Relaxed structures: Pm-3m NdB6(111) on P4/mmm NbIr(100)

3 cells of NdB6(111) on 8 of NbIr(100), with [10-1] along [010]; the film is strained by +1.8% and −2.2% in the plane and +0.1% along its normal. The learned potential PET-MAD placed the film on the substrate, for up to three pairs of terminations. DFT then relaxed up to 6 Å on each side of the interface, with the rest of the substrate held and the rest of the film rigid, and the same atoms of each slab alone.

The interface (90 B, 40 Ir, 40 Nb and 15 Nd atoms), relaxed in r2SCAN+rVV10:
185
Lattice="-5.7058 0 0 -2.8529 -15.4279 0 0 0 38.4" pbc="T T F"
Ir -7.128 -13.497 6.635
Ir -4.275 -13.497 6.635
Ir -7.128 -9.64 6.635
Ir -4.275 -9.64 6.635
Ir -4.275 -5.783 6.635
Ir -1.422 -5.783 6.635
Ir -4.275 -1.926 6.635
Ir -1.422 -1.926 6.635
Nb -5.705 -15.422 7.79
Nb -2.852 -15.422 7.79
Nb -5.705 -11.565 7.79
Nb -2.852 -11.565 7.79
Nb -5.705 -7.708 7.79
Nb -2.852 -7.708 7.79
Nb -5.705 -3.851 7.79
Nb -2.852 -3.851 7.79
Ir -7.131 -13.499 9.34
Ir -4.279 -13.499 9.34
Ir -7.131 -9.642 9.34
Ir -4.279 -9.642 9.34
Ir -4.279 -5.785 9.34
Ir -1.426 -5.785 9.34
Ir -4.279 -1.928 9.34
Ir -1.426 -1.928 9.34
Nb -5.708 -15.425 10.764
Nb -2.855 -15.425 10.764
Nb -5.708 -11.568 10.764
Nb -2.855 -11.568 10.764
Nb -5.708 -7.711 10.764
Nb -2.855 -7.711 10.764
Nb -5.708 -3.854 10.764
Nb -2.855 -3.854 10.764
Ir -7.132 -13.499 12.198
Ir -4.279 -13.499 12.198
Ir -7.132 -9.642 12.198
Ir -4.279 -9.642 12.198
Ir -4.279 -5.785 12.198
Ir -1.426 -5.785 12.198
Ir -4.279 -1.929 12.198
Ir -1.426 -1.929 12.198
Nb -5.706 -11.571 13.624
Nb -2.853 -11.571 13.624
Nb -5.706 -7.714 13.624
Nb -2.853 -7.714 13.624
Nb -5.706 -3.857 13.624
Nb -2.853 -3.857 13.624
Nb -2.853 0 13.624
Nb 0 0 13.624
Ir -7.104 -13.459 15.03
Ir -4.306 -13.464 15.029
Ir -4.269 -5.835 15.05
Ir -4.283 -1.934 15.017
Ir -1.423 -1.933 15.015
Ir -7.131 -9.632 15.066
Ir -4.28 -9.631 15.066
Ir -1.436 -5.835 15.051
Nb -8.555 -15.423 16.318
Nb -2.853 -3.867 16.283
Nb -2.854 -11.51 16.406
Nb -5.705 -7.715 16.418
Nb -5.705 -3.982 16.487
Nb -2.852 -0.059 16.551
Nb -5.706 -11.502 16.697
Nb -2.853 -7.716 16.725
Ir -7.116 -13.526 17.839
Ir -4.292 -13.526 17.838
Ir -4.348 -2.027 17.793
Ir -1.356 -2.025 17.791
Ir -4.23 -5.643 17.928
Ir -1.472 -5.642 17.93
Ir -7.097 -9.558 18.025
Ir -4.315 -9.555 18.029
Nb -2.852 -15.424 18.92
Nb -2.851 -3.655 19.172
Nb -2.848 -11.711 19.284
Nb -5.705 -7.345 19.281
Nb -2.849 -0.392 19.495
Nb -5.702 -3.837 19.9
Nb -5.704 -13.176 20.046
Nb -2.849 -8.741 20.143
B -3.726 -2.371 21.07
B -1.976 -2.373 21.072
B -5.702 -6.005 21.24
B -7.675 -12.421 21.279
B -3.731 -12.42 21.279
B -6.597 -7.503 21.327
B -4.809 -7.502 21.327
B -2.849 -10.907 21.362
B -2.852 -0.978 21.583
Nd -5.702 -10.22 21.709
Nd -2.85 -5.473 21.753
Nd -5.702 -0.163 21.948
B -4.818 -3.064 22.145
B -0.883 -3.065 22.145
B -5.702 -14.852 22.19
B -5.703 -4.638 22.2
B -6.601 -13.235 22.268
B -4.804 -13.234 22.268
B -2.85 -9.663 22.384
B -3.742 -8.144 22.375
B -1.958 -8.144 22.376
B -4.822 -4.053 23.624
B -0.875 -4.054 23.625
B -5.703 -2.536 23.616
B -6.569 -14.311 23.673
B -4.835 -14.311 23.672
B -5.703 -12.797 23.723
B -3.72 -9.154 23.79
B -1.979 -9.154 23.79
B -2.85 -7.643 23.793
Nd -2.849 -12.047 23.971
Nd -5.702 -6.925 23.997
Nd -2.849 -1.891 24.06
B -3.724 -4.755 24.648
B -1.973 -4.756 24.649
B -5.703 -1.173 24.615
B -7.679 -15.056 24.652
B -3.725 -15.056 24.652
B -5.702 -11.425 24.654
B -6.564 -9.905 24.704
B -4.84 -9.905 24.704
B -2.85 -6.265 24.674
B -2.849 -14.565 26.085
B -6.568 -10.946 26.101
B -4.838 -10.946 26.101
B -5.702 -9.425 26.133
B -3.723 -5.771 26.088
B -1.977 -5.771 26.088
B -2.849 -4.25 26.087
B -4.832 -0.672 26.064
B -0.868 -0.671 26.064
Nd -5.702 -13.877 26.537
Nd -2.849 -8.734 26.537
Nd -5.702 -3.592 26.537
B -2.848 -13.187 27.05
B -7.691 -11.664 27.058
B -3.715 -11.664 27.058
B -5.701 -8.045 27.05
B -6.568 -6.522 27.058
B -4.838 -6.521 27.058
B -2.848 -2.902 27.05
B -3.715 -1.379 27.058
B -1.985 -1.379 27.058
B -7.688 -12.684 28.497
B -3.719 -12.684 28.496
B -2.852 -11.153 28.5
B -6.572 -7.542 28.496
B -4.835 -7.542 28.497
B -5.705 -6.01 28.5
B -3.719 -2.399 28.496
B -1.982 -2.399 28.497
B -2.852 -0.868 28.5
Nd -5.699 -10.462 28.929
Nd -2.846 -5.319 28.929
Nd -5.699 -0.177 28.929
B -5.703 -14.914 29.468
B -6.561 -13.405 29.487
B -4.846 -13.405 29.485
B -2.85 -9.771 29.468
B -3.708 -8.262 29.487
B -1.993 -8.263 29.485
B -5.703 -4.629 29.468
B -4.846 -3.12 29.485
B -0.856 -3.12 29.487
B -6.553 -14.422 30.955
B -4.849 -14.423 30.953
B -5.702 -12.93 30.975
B -3.7 -9.279 30.955
B -1.996 -9.28 30.953
B -2.849 -7.787 30.975
B -4.849 -4.137 30.953
B -0.848 -4.137 30.955
B -5.702 -2.645 30.975
Nd -2.854 -12.199 31.291
Nd -5.707 -7.056 31.291
Nd -2.854 -1.913 31.291
B -7.752 -15.208 31.708
B -3.65 -15.21 31.702
B -5.699 -11.462 31.709
B -6.503 -10.067 31.702
B -4.9 -10.066 31.708
B -2.847 -6.319 31.709
B -3.65 -4.925 31.702
B -2.047 -4.923 31.708
B -5.699 -1.176 31.709

The strained slab of Pm-3m NdB6(111) alone (90 B and 15 Nd atoms), relaxed in r2SCAN+rVV10:
105
Lattice="-5.7058 0 0 -2.8529 -15.4279 0 0 0 24" pbc="T T F"
B -7.737 -12.485 6.866
B -3.649 -12.488 6.872
B -2.84 -11.089 6.871
B -6.502 -7.345 6.872
B -4.884 -7.342 6.866
B -5.693 -5.947 6.871
B -3.649 -2.202 6.872
B -2.031 -2.199 6.866
B -2.84 -0.804 6.871
Nd -5.699 -10.389 7.396
Nd -2.846 -5.246 7.396
Nd -5.699 -0.104 7.396
B -5.696 -14.783 7.648
B -2.843 -9.641 7.648
B -5.696 -4.498 7.648
B -6.56 -13.273 7.663
B -4.828 -13.272 7.669
B -3.707 -8.13 7.663
B -1.975 -8.13 7.669
B -4.828 -2.987 7.668
B -0.854 -2.988 7.663
B -6.568 -14.305 9.11
B -4.828 -14.305 9.111
B -5.698 -12.778 9.13
B -3.715 -9.162 9.11
B -1.975 -9.162 9.111
B -2.845 -7.635 9.13
B -4.828 -4.019 9.111
B -0.862 -4.019 9.11
B -5.698 -2.493 9.13
Nd -2.844 -12.11 9.646
Nd -5.697 -6.968 9.646
Nd -2.844 -1.825 9.646
B -7.674 -15.025 10.104
B -3.722 -15.026 10.105
B -5.699 -11.421 10.096
B -6.575 -9.884 10.105
B -4.821 -9.883 10.104
B -2.846 -6.278 10.096
B -3.722 -4.741 10.105
B -1.969 -4.74 10.104
B -5.699 -1.136 10.096
B -2.845 -14.525 11.538
B -6.57 -10.913 11.524
B -4.828 -10.912 11.524
B -5.698 -9.382 11.538
B -3.717 -5.77 11.524
B -1.975 -5.769 11.524
B -2.845 -4.24 11.538
B -4.828 -0.627 11.524
B -0.864 -0.627 11.524
Nd -5.698 -13.848 11.981
Nd -2.845 -8.705 11.981
Nd -5.698 -3.562 11.981
B -2.844 -13.158 12.494
B -7.687 -11.635 12.502
B -3.711 -11.635 12.502
B -5.697 -8.016 12.494
B -6.564 -6.492 12.502
B -4.834 -6.492 12.502
B -2.844 -2.873 12.494
B -3.711 -1.35 12.502
B -1.981 -1.349 12.502
B -7.684 -12.655 13.941
B -3.715 -12.655 13.94
B -2.848 -11.124 13.943
B -6.568 -7.512 13.94
B -4.831 -7.512 13.941
B -5.701 -5.981 13.943
B -3.715 -2.37 13.94
B -1.978 -2.37 13.941
B -2.848 -0.838 13.943
Nd -5.695 -10.433 14.372
Nd -2.842 -5.29 14.372
Nd -5.695 -0.147 14.372
B -5.699 -14.885 14.911
B -6.557 -13.376 14.931
B -4.842 -13.376 14.929
B -2.846 -9.742 14.911
B -3.704 -8.233 14.931
B -1.989 -8.233 14.929
B -5.699 -4.599 14.911
B -4.842 -3.091 14.929
B -0.851 -3.09 14.931
B -6.549 -14.393 16.399
B -4.845 -14.394 16.397
B -5.698 -12.901 16.419
B -3.696 -9.25 16.399
B -1.992 -9.251 16.397
B -2.845 -7.758 16.419
B -4.845 -4.108 16.397
B -0.843 -4.107 16.399
B -5.698 -2.616 16.419
Nd -2.85 -12.17 16.734
Nd -5.703 -7.027 16.734
Nd -2.85 -1.884 16.734
B -3.646 -15.181 17.145
B -6.499 -10.038 17.145
B -3.646 -4.896 17.145
B -7.748 -15.179 17.152
B -5.695 -11.432 17.153
B -4.896 -10.036 17.152
B -2.842 -6.29 17.153
B -2.043 -4.894 17.152
B -5.695 -1.147 17.153

The interface (90 B, 40 Ir, 40 Nb and 15 Nd atoms), relaxed in r2SCAN+rVV10:
185
Lattice="-5.7058 0 0 -2.8529 -15.4279 0 0 0 38.4" pbc="T T F"
Nb -5.706 -15.426 6.757
Nb -2.853 -15.426 6.757
Nb -5.706 -11.569 6.757
Nb -2.853 -11.569 6.757
Nb -5.706 -7.712 6.757
Nb -2.853 -7.712 6.757
Nb -5.706 -3.855 6.757
Nb -2.853 -3.855 6.757
Ir -7.132 -13.5 7.955
Ir -4.279 -13.5 7.955
Ir -7.132 -9.643 7.955
Ir -4.279 -9.643 7.955
Ir -4.279 -5.786 7.955
Ir -1.426 -5.786 7.955
Ir -4.279 -1.929 7.955
Ir -1.426 -1.929 7.955
Nb -5.706 -11.57 9.477
Nb -2.853 -11.57 9.477
Nb -5.706 -7.713 9.477
Nb -2.853 -7.713 9.477
Nb -5.706 -3.856 9.477
Nb -2.853 -3.856 9.477
Nb -2.853 0.001 9.477
Nb 0 0.001 9.477
Ir -7.132 -13.5 10.889
Ir -4.279 -13.5 10.889
Ir -7.132 -9.643 10.889
Ir -4.279 -9.643 10.889
Ir -4.279 -5.786 10.889
Ir -1.426 -5.786 10.889
Ir -4.279 -1.929 10.889
Ir -1.426 -1.929 10.889
Nb -5.706 -11.571 12.31
Nb -2.853 -11.571 12.31
Nb -5.706 -7.714 12.31
Nb -2.853 -7.714 12.31
Nb -5.706 -3.857 12.31
Nb -2.853 -3.857 12.31
Nb -2.853 0 12.31
Nb 0 0 12.31
Ir -7.132 -13.499 13.737
Ir -4.279 -13.499 13.737
Ir -7.132 -9.642 13.737
Ir -4.279 -9.642 13.737
Ir -4.279 -5.785 13.737
Ir -1.426 -5.785 13.737
Ir -4.279 -1.929 13.737
Ir -1.426 -1.929 13.737
Nb -5.707 -11.621 15.144
Nb -2.853 -11.612 15.131
Nb -5.705 -7.683 15.1
Nb -2.852 -7.684 15.079
Nb -5.711 -3.801 15.248
Nb -2.858 -3.811 15.218
Nb -5.705 -0.027 15.233
Nb -2.851 -0.03 15.245
Ir -7.124 -9.748 16.533
Ir -4.284 -9.748 16.529
Ir -7.124 -13.46 16.602
Ir -4.287 -13.456 16.606
Ir -4.296 -5.614 16.666
Ir -1.421 -5.615 16.667
Ir -4.287 -1.968 16.654
Ir -1.438 -1.967 16.653
Nb -2.857 -7.774 17.715
Nb -5.712 -7.758 17.765
Nb -5.723 -15.38 18.144
Nb -2.871 -15.299 18.127
Nb -2.836 -11.392 18.19
Nb -5.684 -11.384 18.268
Nb -2.87 -4.029 18.423
Nb -5.724 -4.183 18.7
Ir -4.353 -1.896 19.349
Ir -1.408 -1.897 19.346
Ir -7.089 -13.296 19.391
Ir -4.316 -13.321 19.402
Ir -7.153 -9.338 19.381
Ir -4.223 -9.339 19.373
Ir -4.251 -6.298 19.417
Ir -1.502 -6.3 19.419
B -5.751 -12.05 21.034
B -3.823 -8.052 21.006
B -2.003 -8.084 20.988
B -2.885 -6.608 21.09
B -4.888 -3.213 21.068
B -0.897 -3.211 21.067
B -5.741 -1.657 21.062
B -6.603 -13.485 21.391
B -4.913 -13.5 21.372
Nd -2.898 -11.422 21.675
Nd -2.898 -0.913 21.734
B -5.753 -10.562 21.92
Nd -5.744 -5.966 21.885
B -6.648 -8.985 21.972
B -4.866 -8.969 21.983
B -3.762 -14.25 22.236
B -7.745 -14.242 22.25
B -2.89 -5.366 22.204
B -3.772 -3.861 22.157
B -2.016 -3.856 22.159
B -5.749 -0.342 22.174
B -6.636 -10.069 23.419
B -4.869 -10.063 23.413
B -5.764 -8.541 23.485
B -3.765 -4.872 23.624
B -2.025 -4.868 23.625
B -2.897 -3.356 23.608
B -7.749 -15.265 23.653
B -3.76 -15.27 23.651
B -2.909 -13.747 23.674
Nd -2.902 -7.861 23.829
Nd -5.755 -13.03 24.026
Nd -5.751 -2.686 23.986
B -2.905 -12.33 24.539
B -3.781 -10.787 24.478
B -2.02 -10.793 24.478
B -5.756 -7.189 24.51
B -6.624 -5.637 24.581
B -4.877 -5.64 24.58
B -2.902 -2.029 24.578
B -3.765 -0.524 24.601
B -2.037 -0.526 24.599
B -7.728 -11.801 25.944
B -3.783 -11.799 25.945
B -2.901 -10.274 25.938
B -6.625 -6.699 25.968
B -4.883 -6.701 25.966
B -5.752 -5.176 26.014
B -3.767 -1.543 26.005
B -2.036 -1.544 26.004
B -2.901 -0.022 26.025
Nd -2.901 -14.762 26.427
Nd -5.754 -9.62 26.427
Nd -2.901 -4.477 26.427
B -5.753 -14.073 26.94
B -6.62 -12.55 26.948
B -4.89 -12.549 26.948
B -2.9 -8.93 26.94
B -3.767 -7.407 26.948
B -2.037 -7.407 26.948
B -5.753 -3.787 26.94
B -4.89 -2.264 26.948
B -0.914 -2.264 26.948
B -6.624 -13.569 28.386
B -4.887 -13.569 28.387
B -5.757 -12.038 28.39
B -3.771 -8.427 28.386
B -2.034 -8.427 28.387
B -2.904 -6.895 28.39
B -4.887 -3.284 28.387
B -0.918 -3.284 28.386
B -5.757 -1.753 28.39
Nd -2.898 -11.347 28.819
Nd -5.751 -6.205 28.819
Nd -2.898 -1.062 28.819
B -7.751 -14.291 29.375
B -3.76 -14.29 29.377
B -5.755 -10.657 29.358
B -6.613 -9.148 29.377
B -4.898 -9.148 29.375
B -2.902 -5.514 29.358
B -3.76 -4.005 29.377
B -2.045 -4.005 29.375
B -5.755 -0.371 29.358
B -7.754 -15.308 30.844
B -3.752 -15.307 30.845
B -6.605 -10.165 30.845
B -4.901 -10.165 30.844
B -3.752 -5.022 30.845
B -2.048 -5.023 30.844
B -2.9 -13.815 30.866
B -5.753 -8.673 30.866
B -2.901 -3.53 30.866
Nd -5.759 -13.084 31.181
Nd -2.906 -7.941 31.181
Nd -5.759 -2.799 31.181
B -2.898 -12.347 31.599
B -3.702 -10.953 31.592
B -2.098 -10.951 31.598
B -5.751 -7.204 31.599
B -6.555 -5.81 31.592
B -4.951 -5.808 31.598
B -2.898 -2.062 31.599
B -3.702 -0.667 31.592
B -2.098 -0.666 31.598
